Relaxed structures from a DFT study of Si2H6 adsorbed on hydroxylated bixbyite Y2O3(111), with 3.1 bridging OH per nm²

They can include metastable forms and reference structures, such as a clean host or a free molecule. Learned potentials proposed many of the starting structures, and made any amorphous part.

A slab (H18O78Si2Y48), relaxed in r2SCAN+rVV10 with the first 49 atoms held:
146
Lattice="14.9658 0 0 -7.4829 12.9608 0 0 0 32" pbc="T T F"
H -1.825 3.313 5.002
H 5.525 9.718 5.001
H -3.696 12.884 5
H 0.259 6.599 5.153
H -1.896 9.438 5.152
H 1.629 9.884 5.155
O -1.912 3.443 5.949
O 5.454 9.578 5.948
O -3.539 12.895 5.947
O 0.044 6.606 6.089
O -1.782 9.615 6.089
O 1.737 9.692 6.09
O 3.625 6.319 6.573
O -3.821 6.657 6.573
O 0.195 12.936 6.573
O 10.947 0.073 6.771
O 9.253 3.142 6.771
O 2.075 3.438 6.77
O 5.58 3.372 6.772
O 7.615 6.438 6.772
O 9.425 9.44 6.77
Y -1.958 5.545 7.085
Y 3.656 8.487 7.086
Y -1.699 11.879 7.085
Y 3.739 2.058 7.239
Y 7.326 2.067 7.162
Y 11.31 2.204 7.24
Y 9.509 5.306 7.162
Y 5.612 5.577 7.162
Y 7.397 8.688 7.24
Y 1.765 5.472 7.426
Y -0.001 8.637 7.362
Y -3.624 8.691 7.426
Y 1.857 11.748 7.427
Y 0.221 2.395 7.503
Y -5.519 11.567 7.505
Y 5.295 11.95 7.504
O 1.839 0.818 7.775
O 13.335 1.179 7.775
O 7.274 10.954 7.776
O 5.481 0.798 8.087
O 11.531 4.343 8.086
O -0.264 4.528 8.118
O 5.435 7.81 8.087
O 3.69 10.464 8.118
O -3.429 10.92 8.118
O -1.657 7.545 8.301
O 1.773 7.75 8.301
O -0.12 10.617 8.302
O 7.566 2.31 9.306
O 5.694 5.24 9.306
O 9.164 5.383 9.299
O 11.031 1.922 9.472
O 3.638 2.438 9.481
O 7.775 8.582 9.471
O 2.04 5.162 9.645
O -4.042 8.61 9.64
O 1.982 12.151 9.643
O 0.238 2.146 9.737
O -5.725 11.68 9.739
O 5.501 12.08 9.733
Y 2.1 0.943 10.101
Y 13.098 1.341 10.109
Y 7.251 10.662 10.114
Y 5.621 1.345 10.191
Y 10.995 4.188 10.184
Y 5.831 7.42 10.188
Y 0.008 4.327 10.327
Y -3.736 10.772 10.333
Y 3.727 10.796 10.328
Y 7.479 4.318 10.358
Y 9.135 1.224 10.469
Y 3.966 4.447 10.488
Y 1.867 7.308 10.549
Y 9.335 7.288 10.467
Y -2.117 7.662 10.525
Y 0.219 10.947 10.546
O -0.229 6.487 10.924
O 1.953 9.536 10.937
O -1.743 9.885 10.91
O 4.033 0.013 11.028
O 12.938 3.468 11.005
O 5.489 9.46 11
O 7.186 0.078 11.216
O 11.302 6.179 11.164
O 3.934 6.705 11.188
O 5.777 3.233 11.385
O 9.277 3.389 11.377
O 7.377 6.325 11.383
O 13.212 0.866 12.343
O 7.63 10.984 12.344
O 1.669 1.081 12.363
O 0.289 4.128 12.536
O 9.454 7.838 12.542
O 3.782 11.137 12.522
O 9.577 0.843 12.565
O 3.438 4.284 12.591
O -3.986 10.659 12.579
O -1.886 7.789 12.831
O 1.631 7.474 12.859
O 0.163 10.701 12.876
Y -1.743 3.16 13.213
Y -0.212 6.251 13.169
Y 2.174 9.679 13.198
Y -1.942 9.922 13.153
Y 5.626 9.856 13.206
Y -3.943 12.919 13.187
Y 7.484 12.944 13.301
Y 7.715 0.012 13.443
Y 3.644 6.441 13.427
Y -3.778 6.55 13.433
Y 9.384 3.074 13.53
Y 5.46 3.338 13.534
Y 7.631 6.576 13.536
Y 11.366 0.149 13.565
Y 1.958 3.097 13.587
Y 9.185 9.685 13.591
O 7.376 2.219 13.871
O -2.068 5.193 13.858
O 9.368 5.253 13.894
O 5.701 5.502 13.913
O 4.009 8.578 13.858
O 3.83 1.944 14.072
O 11.376 2.317 14.083
O 7.269 8.671 14.074
O -1.943 12.203 14.095
O -0.034 2.032 14.56
O 5.76 11.9 14.56
O -5.695 11.981 14.554
O 2.127 11.971 14.633
O 1.891 5.209 14.704
O -4.18 8.443 14.752
H -0.603 8.718 15
H -0.26 2.044 15.494
H -2.688 10.517 15.458
H 5.838 11.688 15.494
H -5.526 12.128 15.489
H 1.792 5.365 15.647
H -3.735 8.742 15.55
H 1.905 11.855 15.559
Si -1.565 11.689 15.656
H -0.34 12.688 15.699
H 1.25 9.679 16.04
Si -0.257 9.725 16.078
H -2.206 12.195 16.907
H -0.673 9.012 17.322

A slab (H18O78Si2Y48), relaxed in r2SCAN+rVV10 with the first 49 atoms held:
146
Lattice="14.9658 0 0 -7.4829 12.9608 0 0 0 32" pbc="T T F"
H -1.825 3.313 5.002
H 5.525 9.718 5.001
H -3.696 12.884 5
H 0.259 6.599 5.153
H -1.896 9.438 5.152
H 1.629 9.884 5.155
O -1.912 3.443 5.949
O 5.454 9.578 5.948
O -3.539 12.895 5.947
O 0.044 6.606 6.089
O -1.782 9.615 6.089
O 1.737 9.692 6.09
O 3.625 6.319 6.573
O -3.821 6.657 6.573
O 0.195 12.936 6.573
O 10.947 0.073 6.771
O 9.253 3.142 6.771
O 2.075 3.438 6.77
O 5.58 3.372 6.772
O 7.615 6.438 6.772
O 9.425 9.44 6.77
Y -1.958 5.545 7.085
Y 3.656 8.487 7.086
Y -1.699 11.879 7.085
Y 3.739 2.058 7.239
Y 7.326 2.067 7.162
Y 11.31 2.204 7.24
Y 9.509 5.306 7.162
Y 5.612 5.577 7.162
Y 7.397 8.688 7.24
Y 1.765 5.472 7.426
Y -0.001 8.637 7.362
Y -3.624 8.691 7.426
Y 1.857 11.748 7.427
Y 0.221 2.395 7.503
Y -5.519 11.567 7.505
Y 5.295 11.95 7.504
O 1.839 0.818 7.775
O 13.335 1.179 7.775
O 7.274 10.954 7.776
O 5.481 0.798 8.087
O 11.531 4.343 8.086
O -0.264 4.528 8.118
O 5.435 7.81 8.087
O 3.69 10.464 8.118
O -3.429 10.92 8.118
O -1.657 7.545 8.301
O 1.773 7.75 8.301
O -0.12 10.617 8.302
O 7.57 2.311 9.309
O 5.701 5.243 9.307
O 9.169 5.391 9.304
O 11.026 1.923 9.476
O 3.638 2.44 9.479
O 7.778 8.582 9.476
O 2.044 5.159 9.642
O -4.042 8.607 9.641
O 1.983 12.152 9.645
O 0.233 2.144 9.736
O -5.728 11.681 9.737
O 5.502 12.08 9.734
Y 2.099 0.944 10.103
Y 13.095 1.341 10.112
Y 7.252 10.664 10.113
Y 5.616 1.347 10.191
Y 10.993 4.186 10.186
Y 5.835 7.422 10.189
Y 0.009 4.324 10.327
Y -3.733 10.778 10.329
Y 3.728 10.798 10.328
Y 7.481 4.319 10.359
Y 9.13 1.219 10.483
Y 3.968 4.448 10.486
Y 1.871 7.303 10.543
Y 9.341 7.291 10.482
Y -2.11 7.663 10.52
Y 0.215 10.942 10.543
O -0.221 6.481 10.913
O 1.959 9.532 10.927
O -1.746 9.884 10.906
O 4.028 0.02 11.025
O 12.935 3.468 11.007
O 5.491 9.461 11.007
O 7.178 0.074 11.214
O 11.302 6.178 11.176
O 3.94 6.706 11.186
O 5.779 3.237 11.383
O 9.276 3.389 11.388
O 7.388 6.331 11.389
O 13.188 0.862 12.349
O 7.631 10.984 12.346
O 1.652 1.087 12.359
O 0.282 4.124 12.536
O 3.774 11.136 12.528
O 9.549 0.826 12.585
O 3.435 4.288 12.587
O 9.479 7.844 12.574
O -4.005 10.666 12.551
O -1.865 7.774 12.801
O 1.635 7.472 12.853
O 0.165 10.687 12.854
Y -1.754 3.159 13.216
Y -0.208 6.25 13.163
Y 2.163 9.674 13.18
Y -1.955 9.919 13.159
Y 5.623 9.853 13.214
Y -3.947 12.915 13.194
Y 7.472 12.951 13.302
Y 3.645 6.44 13.426
Y -3.747 6.569 13.42
Y 0.183 12.941 13.437
Y 9.369 3.072 13.541
Y 5.455 3.34 13.532
Y 7.637 6.578 13.542
Y 11.34 0.141 13.581
Y 1.954 3.096 13.583
Y 9.186 9.72 13.575
O 7.361 2.207 13.875
O -2.068 5.195 13.863
O 9.385 5.268 13.915
O 5.706 5.506 13.911
O 4.006 8.579 13.864
O 3.828 1.95 14.06
O 11.36 2.313 14.085
O 7.286 8.677 14.085
O -1.978 12.137 14.052
O -5.721 11.978 14.548
O -0.044 2.035 14.559
O 5.746 11.896 14.563
O 1.892 5.211 14.699
O -3.902 8.692 14.672
O 2.067 11.937 14.658
H -0.622 8.769 15.103
H -0.26 2.043 15.495
H 5.847 11.688 15.496
H -5.472 12.137 15.464
H 1.79 5.362 15.642
H -3.689 8.732 15.608
H 1.878 11.81 15.592
Si -1.778 11.998 15.785
H -0.585 12.959 15.771
H -3.236 12.311 16.061
Si -0.906 9.836 16.176
H 0.457 10.074 16.731
H -1.706 9.083 17.18
H -1.529 11.83 17.333

A slab (H18O78Si2Y48), relaxed in r2SCAN+rVV10 with the first 49 atoms held:
146
Lattice="14.9658 0 0 -7.4829 12.9608 0 0 0 32" pbc="T T F"
H -1.825 3.313 5.002
H 5.525 9.718 5.001
H -3.696 12.884 5
H 0.259 6.599 5.153
H -1.896 9.438 5.152
H 1.629 9.884 5.155
O -1.912 3.443 5.949
O 5.454 9.578 5.948
O -3.539 12.895 5.947
O 0.044 6.606 6.089
O -1.782 9.615 6.089
O 1.737 9.692 6.09
O 3.625 6.319 6.573
O -3.821 6.657 6.573
O 0.195 12.936 6.573
O 10.947 0.073 6.771
O 9.253 3.142 6.771
O 2.075 3.438 6.77
O 5.58 3.372 6.772
O 7.615 6.438 6.772
O 9.425 9.44 6.77
Y -1.958 5.545 7.085
Y 3.656 8.487 7.086
Y -1.699 11.879 7.085
Y 3.739 2.058 7.239
Y 7.326 2.067 7.162
Y 11.31 2.204 7.24
Y 9.509 5.306 7.162
Y 5.612 5.577 7.162
Y 7.397 8.688 7.24
Y 1.765 5.472 7.426
Y -0.001 8.637 7.362
Y -3.624 8.691 7.426
Y 1.857 11.748 7.427
Y 0.221 2.395 7.503
Y -5.519 11.567 7.505
Y 5.295 11.95 7.504
O 1.839 0.818 7.775
O 13.335 1.179 7.775
O 7.274 10.954 7.776
O 5.481 0.798 8.087
O 11.531 4.343 8.086
O -0.264 4.528 8.118
O 5.435 7.81 8.087
O 3.69 10.464 8.118
O -3.429 10.92 8.118
O -1.657 7.545 8.301
O 1.773 7.75 8.301
O -0.12 10.617 8.302
O 7.568 2.316 9.308
O 5.694 5.239 9.312
O 9.172 5.396 9.307
O 11.024 1.927 9.476
O 3.64 2.445 9.48
O 7.78 8.581 9.477
O 2.047 5.155 9.646
O -4.036 8.607 9.643
O 1.99 12.152 9.642
O 0.229 2.145 9.734
O -5.736 11.686 9.735
O 5.506 12.081 9.732
Y 2.1 0.948 10.113
Y 13.092 1.343 10.11
Y 7.252 10.663 10.111
Y 5.616 1.343 10.189
Y 10.992 4.19 10.188
Y 5.837 7.42 10.19
Y 0.004 4.32 10.324
Y -3.741 10.789 10.321
Y 3.735 10.803 10.322
Y 7.48 4.319 10.36
Y 9.129 1.217 10.486
Y 3.968 4.439 10.502
Y 1.874 7.295 10.534
Y 9.347 7.295 10.486
Y -2.098 7.681 10.539
Y 0.225 10.937 10.534
O -0.222 6.481 10.912
O 1.974 9.524 10.904
O -1.752 9.906 10.91
O 4.023 0.024 11.009
O 12.93 3.471 11.005
O 5.488 9.457 11.008
O 7.186 0.062 11.185
O 11.319 6.19 11.188
O 3.941 6.695 11.195
O 5.782 3.23 11.4
O 9.271 3.393 11.391
O 7.392 6.334 11.388
O 13.179 0.865 12.345
O 7.62 10.983 12.345
O 1.655 1.117 12.364
O 0.277 4.106 12.528
O -4.05 10.662 12.529
O 3.773 11.135 12.529
O 9.531 0.829 12.583
O 3.437 4.268 12.617
O 9.482 7.841 12.584
O 1.641 7.478 12.836
O -1.83 7.804 12.857
O 0.196 10.648 12.854
Y 2.177 9.662 13.143
Y -1.972 10.012 13.146
Y -1.767 3.155 13.214
Y -0.192 6.231 13.159
Y 5.625 9.856 13.215
Y -3.877 12.886 13.208
Y 7.477 12.959 13.285
Y 3.645 6.441 13.423
Y -3.732 6.58 13.424
Y 0.086 12.908 13.419
Y 9.354 3.056 13.543
Y 7.648 6.577 13.539
Y 11.315 0.147 13.572
Y 1.931 3.084 13.599
Y 5.453 3.346 13.552
Y 9.175 9.726 13.572
O 7.345 2.2 13.923
O -2.062 5.195 13.869
O 9.395 5.266 13.921
O 5.713 5.512 13.904
O 4.01 8.573 13.875
O -1.95 12.151 13.856
O 11.349 2.314 14.092
O 7.283 8.675 14.092
O 3.828 1.945 14.163
O -0.072 2.027 14.555
O 5.743 11.9 14.558
O -5.718 11.976 14.553
O 1.78 5.282 14.651
O -3.903 8.729 14.695
O 2.019 11.988 14.698
H -0.273 2.046 15.494
H 5.856 11.699 15.49
H -5.555 12.172 15.479
H 1.716 5.367 15.606
H -3.752 8.744 15.643
H 1.953 11.85 15.647
H 4.302 3.996 15.996
H 5.999 0.988 16.131
H 2.176 2.813 16.189
H -3.632 12.764 16.233
Si 3.566 2.925 16.728
Si 4.687 0.889 16.807
H 3.356 3.497 18.095
H 4.935 0.507 18.23

A slab (H18O78Si2Y48), relaxed in r2SCAN+rVV10 with the first 49 atoms held:
146
Lattice="14.9658 0 0 -7.4829 12.9608 0 0 0 32" pbc="T T F"
H -1.825 3.313 5.002
H 5.525 9.718 5.001
H -3.696 12.884 5
H 0.259 6.599 5.153
H -1.896 9.438 5.152
H 1.629 9.884 5.155
O -1.912 3.443 5.949
O 5.454 9.578 5.948
O -3.539 12.895 5.947
O 0.044 6.606 6.089
O -1.782 9.615 6.089
O 1.737 9.692 6.09
O 3.625 6.319 6.573
O -3.821 6.657 6.573
O 0.195 12.936 6.573
O 10.947 0.073 6.771
O 9.253 3.142 6.771
O 2.075 3.438 6.77
O 5.58 3.372 6.772
O 7.615 6.438 6.772
O 9.425 9.44 6.77
Y -1.958 5.545 7.085
Y 3.656 8.487 7.086
Y -1.699 11.879 7.085
Y 3.739 2.058 7.239
Y 7.326 2.067 7.162
Y 11.31 2.204 7.24
Y 9.509 5.306 7.162
Y 5.612 5.577 7.162
Y 7.397 8.688 7.24
Y 1.765 5.472 7.426
Y -0.001 8.637 7.362
Y -3.624 8.691 7.426
Y 1.857 11.748 7.427
Y 0.221 2.395 7.503
Y -5.519 11.567 7.505
Y 5.295 11.95 7.504
O 1.839 0.818 7.775
O 13.335 1.179 7.775
O 7.274 10.954 7.776
O 5.481 0.798 8.087
O 11.531 4.343 8.086
O -0.264 4.528 8.118
O 5.435 7.81 8.087
O 3.69 10.464 8.118
O -3.429 10.92 8.118
O -1.657 7.545 8.301
O 1.773 7.75 8.301
O -0.12 10.617 8.302
O 7.6 2.317 9.32
O 5.71 5.24 9.307
O 9.18 5.406 9.325
O 11.019 1.951 9.494
O 3.647 2.431 9.482
O 7.783 8.573 9.496
O 2.045 5.139 9.637
O 0.219 2.141 9.744
O -4.039 8.599 9.66
O -5.731 11.677 9.74
O 2 12.16 9.657
O 5.491 12.082 9.754
Y 2.097 0.937 10.11
Y 13.086 1.333 10.107
Y 7.256 10.663 10.109
Y 5.619 1.329 10.193
Y 11.001 4.214 10.185
Y 5.827 7.422 10.183
Y 0.017 4.332 10.309
Y 7.469 4.326 10.348
Y -3.726 10.781 10.33
Y 3.715 10.775 10.319
Y 9.142 1.211 10.485
Y 3.972 4.43 10.478
Y 1.88 7.275 10.512
Y 9.347 7.296 10.519
Y -2.078 7.688 10.515
Y 0.223 10.933 10.539
O -0.219 6.474 10.919
O 1.952 9.498 10.904
O -1.735 9.896 10.93
O 4.029 0.013 11.012
O 12.934 3.469 11.002
O 5.471 9.463 10.995
O 7.231 0.084 11.205
O 11.319 6.204 11.206
O 3.95 6.673 11.174
O 5.79 3.227 11.385
O 7.376 6.329 11.411
O 9.269 3.472 11.48
O 7.611 10.973 12.346
O 13.111 0.905 12.419
O 1.62 1.084 12.352
O 0.258 4.103 12.539
O -4.049 10.618 12.534
O 9.629 0.938 12.621
O 3.435 4.252 12.578
O 3.706 11.098 12.561
O 9.451 7.72 12.686
O 1.661 7.399 12.786
O -1.828 7.782 12.823
O 0.224 10.684 12.835
Y -1.649 3.174 13.147
Y -0.174 6.255 13.207
Y 2.112 9.535 13.169
Y 5.594 9.839 13.197
Y -1.933 10.002 13.212
Y -3.885 12.875 13.212
Y 7.473 12.936 13.303
Y 3.627 6.396 13.424
Y -3.607 6.689 13.422
Y 9.258 2.917 13.533
Y 5.406 3.319 13.527
Y 7.522 6.647 13.546
Y 0.062 12.863 13.451
Y 1.956 3.054 13.591
Y 9.188 9.713 13.581
Y 3.831 12.956 13.596
O -2.124 5.141 13.827
O 4.015 8.521 13.813
O -1.95 12.152 13.837
O 7.323 2.188 13.887
O 5.696 5.479 13.929
O 3.804 1.94 14.079
O 7.242 8.683 14.061
O 9.322 5.194 14.355
O 11.374 2.309 14.481
O 5.73 11.852 14.546
O -5.718 11.952 14.544
O -0.048 2.016 14.551
O 1.855 5.196 14.646
O -3.866 8.738 14.666
O 1.968 12.284 14.78
H -0.21 2.093 15.497
H 5.818 11.672 15.488
H -5.603 12.113 15.486
H 1.705 5.42 15.57
H -3.582 8.775 15.585
H 1.867 11.866 15.642
Si 9.131 5.392 15.983
Si 11.681 2.309 16.096
H 8.139 6.507 16.154
H 12.887 3.127 16.405
H 11.953 0.902 16.524
H 8.572 4.161 16.6
H 10.403 5.785 16.644
H 10.517 2.816 16.861

A slab (H18O78Si2Y48), relaxed in r2SCAN+rVV10 with the first 49 atoms held:
146
Lattice="14.9658 0 0 -7.4829 12.9608 0 0 0 32" pbc="T T F"
H -1.825 3.313 5.002
H 5.525 9.718 5.001
H -3.696 12.884 5
H 0.259 6.599 5.153
H -1.896 9.438 5.152
H 1.629 9.884 5.155
O -1.912 3.443 5.949
O 5.454 9.578 5.948
O -3.539 12.895 5.947
O 0.044 6.606 6.089
O -1.782 9.615 6.089
O 1.737 9.692 6.09
O 3.625 6.319 6.573
O -3.821 6.657 6.573
O 0.195 12.936 6.573
O 10.947 0.073 6.771
O 9.253 3.142 6.771
O 2.075 3.438 6.77
O 5.58 3.372 6.772
O 7.615 6.438 6.772
O 9.425 9.44 6.77
Y -1.958 5.545 7.085
Y 3.656 8.487 7.086
Y -1.699 11.879 7.085
Y 3.739 2.058 7.239
Y 7.326 2.067 7.162
Y 11.31 2.204 7.24
Y 9.509 5.306 7.162
Y 5.612 5.577 7.162
Y 7.397 8.688 7.24
Y 1.765 5.472 7.426
Y -0.001 8.637 7.362
Y -3.624 8.691 7.426
Y 1.857 11.748 7.427
Y 0.221 2.395 7.503
Y -5.519 11.567 7.505
Y 5.295 11.95 7.504
O 1.839 0.818 7.775
O 13.335 1.179 7.775
O 7.274 10.954 7.776
O 5.481 0.798 8.087
O 11.531 4.343 8.086
O -0.264 4.528 8.118
O 5.435 7.81 8.087
O 3.69 10.464 8.118
O -3.429 10.92 8.118
O -1.657 7.545 8.301
O 1.773 7.75 8.301
O -0.12 10.617 8.302
O 7.599 2.318 9.32
O 5.71 5.24 9.308
O 9.18 5.407 9.326
O 11.019 1.953 9.498
O 3.648 2.43 9.486
O 7.781 8.573 9.5
O 2.045 5.138 9.64
O -4.038 8.6 9.664
O -5.731 11.676 9.747
O 2.001 12.16 9.66
O 0.219 2.142 9.751
O 5.49 12.083 9.761
Y 2.097 0.936 10.107
Y 13.087 1.333 10.103
Y 7.256 10.664 10.106
Y 5.619 1.33 10.191
Y 11.001 4.213 10.182
Y 5.826 7.423 10.181
Y 0.016 4.333 10.309
Y 7.468 4.326 10.346
Y -3.725 10.781 10.331
Y 3.714 10.773 10.319
Y 9.142 1.213 10.481
Y 3.974 4.429 10.476
Y 1.881 7.27 10.508
Y 9.345 7.295 10.516
Y -2.08 7.689 10.512
Y 0.227 10.936 10.536
O -0.221 6.476 10.921
O 1.95 9.494 10.904
O -1.73 9.896 10.933
O 4.032 0.011 11.016
O 12.934 3.472 11.004
O 5.468 9.462 10.999
O 7.23 0.088 11.204
O 11.318 6.202 11.206
O 3.953 6.67 11.174
O 5.792 3.227 11.387
O 7.373 6.328 11.412
O 9.268 3.475 11.481
O 7.611 10.969 12.349
O 13.11 0.908 12.421
O 1.623 1.084 12.355
O 0.259 4.108 12.544
O -4.042 10.614 12.542
O 9.629 0.941 12.616
O 3.437 4.248 12.577
O 3.698 11.096 12.57
O 9.447 7.718 12.684
O 1.668 7.386 12.778
O -1.839 7.782 12.818
O 0.234 10.697 12.831
Y -1.646 3.177 13.147
Y -0.177 6.264 13.208
Y 2.104 9.519 13.168
Y 5.59 9.839 13.198
Y -1.916 10.002 13.212
Y -3.882 12.872 13.213
Y 7.472 12.935 13.297
Y 3.629 6.391 13.419
Y -3.612 6.686 13.415
Y 0.064 12.87 13.447
Y 9.258 2.918 13.53
Y 5.406 3.318 13.526
Y 7.521 6.647 13.544
Y 1.957 3.052 13.589
Y 9.186 9.712 13.579
Y 3.831 12.959 13.593
O -2.124 5.144 13.838
O 4.013 8.518 13.818
O -1.946 12.15 13.844
O 7.324 2.192 13.892
O 5.698 5.476 13.934
O 3.805 1.938 14.083
O 7.239 8.683 14.063
O 9.317 5.191 14.359
O 11.375 2.313 14.477
O -5.718 11.949 14.545
O 5.727 11.852 14.545
O -0.047 2.017 14.552
O 1.871 5.19 14.655
O -3.894 8.711 14.682
O 1.966 12.338 14.803
H -0.214 2.078 15.498
H 5.828 11.677 15.487
H -5.611 12.119 15.486
H 1.72 5.421 15.577
H -3.597 8.758 15.596
H 1.864 11.915 15.661
Si 9.147 5.421 15.983
Si 11.661 2.31 16.095
H 8.176 6.556 16.143
H 12.86 3.129 16.429
H 11.929 0.903 16.526
H 8.576 4.221 16.645
H 10.435 5.808 16.617
H 10.482 2.815 16.841
